Relaxed crystal structures

NbSiO4 (I41/amd), relaxed in r2SCAN:
{"group": "I4_1/amd", "origin": 2, "cell": {"a": 6.612, "c": 5.861}, "sites": [["Nb", "4a", 0, 0.75, 0.125], ["Si", "4b", 0, 0.25, 0.375], ["O", "16h", 0, 0.0702, 0.1876]]}

TiSiO4 (I41/amd), no spin, relaxed in r2SCAN:
{"group": "I4_1/amd", "origin": 2, "cell": {"a": 6.271, "c": 5.906}, "sites": [["Ti", "4a", 0, 0.75, 0.125], ["Si", "4b", 0, 0.25, 0.375], ["O", "16h", 0, 0.0582, 0.1917]]}
